Crystal record: LiAgNaTaTe4 (P222)

LiAgNaTaTe4 was derived from Ag2CuTaTe4 (P-42m; itself a constructed crystal) by replacing 50% of the Ag by Li in an ordered pattern, then replacing Cu by Na.

r2SCAN: meta-GGA DFT (VASP), gave the structure
HSE06: hybrid DFT (VASP), at the r2SCAN geometry
PBEsol: plane-wave DFT (VASP), relaxed for itself
PET-OMAD-S: machine-learned potential, relaxed for itself

Computing times, on virtual CPUs of a shared Intel Xeon server
Method | k-points | One run
r2SCAN (VASP) | 6×6×6 | not given
r2SCAN (GPAW) | 6×6×6 | 4.6 min on 8 CPUs
PBEsol (VASP) | 6×6×6 | not given
HSE06 (VASP) | 6×6×6 | not given
PET-OMAD-S | n/a | under 1 s on 1 CPU
One run is the wall time to compute the 8-atom cell from scratch, at fixed geometry with those k-points, plus any analysis of its bands, orbitals and charges, which differs between methods. HSE06 (VASP) takes its exact exchange from every second k-point along each axis.

The cell's proportions changed by 28% as it relaxed. Spin-orbit coupling is left out of the properties listed below, though the crystal holds Te.

data_LiAgNaTaTe4
_symmetry_space_group_name_H-M 'P222'
_symmetry_Int_Tables_number 16
_cell_length_a 6.301
_cell_length_b 6.731
_cell_length_c 7.583
_cell_angle_alpha 90
_cell_angle_beta 90
_cell_angle_gamma 90
loop_
_atom_site_label
_atom_site_fract_x
_atom_site_fract_y
_atom_site_fract_z
Na1 0.5 0.5 0.5
Li1 0.5 0 0
Ag1 0 0.5 0
Te1 0.2691 0.2652 0.2032
Ta1 0.5 0.5 0

Property | r2SCAN | HSE06 | PBEsol | PET-OMAD-S
Band gap (eV) | 1.68 | 2.12 | 1.41 | n/a
Formation energy (eV/atom) | −0.620 | n/a | −0.422 | −0.422
Volume per atom (Å³) | 40.20 | n/a | 38.65 | 38.97

In r2SCAN the gap is indirect; the valence edge is mainly Te p; the conduction edge is mainly Ta d.

At 0 K, PET-OMAD-S finds almost no stiffness against one strain.